Relaxed crystal structures

TlSbS2 (P-1), relaxed in HSE06+D3:
{"group": "P-1", "cell": {"a": 6.051, "b": 6.228, "c": 11.605, "alpha": 101.65, "beta": 98.08, "gamma": 104.33}, "sites": [["Tl", "2i", 0.0596, 0.3077, 0.1617], ["Tl", "2i", 0.3953, 0.7163, 0.5821], ["Sb", "2i", 0.0999, 0.2244, 0.6566], ["Sb", "2i", 0.4564, 0.7819, 0.091], ["S", "2i", 0.0879, 0.1799, 0.4049], ["S", "2i", 0.1368, 0.2227, 0.8822], ["S", "2i", 0.4868, 0.81, 0.8605], ["S", "2i", 0.4922, 0.7761, 0.3243]]}

LiInS2 (Pna21), relaxed in HSE06+D3:
{"group": "Pna2_1", "cell": {"a": 6.81, "b": 7.922, "c": 6.41}, "sites": [["In", "4a", 0.0833, 0.1254, 0], ["Li", "4a", 0.0849, 0.6242, -0.0018], ["S", "4a", 0.0835, 0.1308, 0.3828], ["S", "4a", 0.0793, 0.62, 0.3695]]}

MgCdS2 (I-42d), relaxed in HSE06+D3:
{"group": "I-42d", "cell": {"a": 5.69, "c": 11.404}, "sites": [["Cd", "4a", 0, 0, 0], ["Mg", "4b", 0, 0, 0.5], ["S", "8d", 0.2653, 0.25, 0.125]]}

BaCdS2 (Pnma), relaxed in HSE06+D3:
{"group": "Pnma", "cell": {"a": 7.155, "b": 4.136, "c": 13.721}, "sites": [["Ba", "4c", 0.1262, 0.75, 0.3579], ["Cd", "4c", 0.6106, 0.25, 0.3928], ["S", "4c", 0.7337, 0.75, 0.4776], ["S", "4c", 0.3854, 0.25, 0.2549]]}

MgCdS2 (P-4m2), relaxed in HSE06+D3:
{"group": "P-4m2", "cell": {"a": 4.037, "c": 5.667}, "sites": [["Cd", "1a", 0, 0, 0], ["Mg", "1c", 0.5, 0.5, 0.5], ["S", "2g", 0, 0.5, 0.2641]]}

LiInS2 (Pmc21), relaxed in HSE06+D3:
{"group": "Pmc2_1", "cell": {"a": 3.923, "b": 6.858, "c": 6.412}, "sites": [["In", "2a", 0, 0.3342, 0], ["Li", "2b", 0.5, 0.8328, -0.0016], ["S", "2a", 0, 0.3268, 0.3825], ["S", "2b", 0.5, 0.8416, 0.3691]]}

KInS2 (R-3m), relaxed in HSE06+D3:
{"group": "R-3m", "cell": {"a": 3.835, "c": 21.441}, "sites": [["K", "3a", 0, 0, 0], ["In", "3b", 0, 0, 0.5], ["S", "6c", 0, 0, 0.2327]]}

NaInS2 (Pmc21), relaxed in HSE06+D3:
{"group": "Pmc2_1", "cell": {"a": 3.965, "b": 7.779, "c": 6.645}, "sites": [["In", "2a", 0, 0.3514, 0], ["Na", "2b", 0.5, 0.8449, -0.0072], ["S", "2a", 0, 0.3579, 0.3686], ["S", "2b", 0.5, 0.8172, 0.3993]]}

LiInS2 (P-4m2), relaxed in HSE06+D3:
{"group": "P-4m2", "cell": {"a": 3.912, "c": 5.612}, "sites": [["In", "1a", 0, 0, 0], ["Li", "1c", 0.5, 0.5, 0.5], ["S", "2g", 0, 0.5, 0.2633]]}
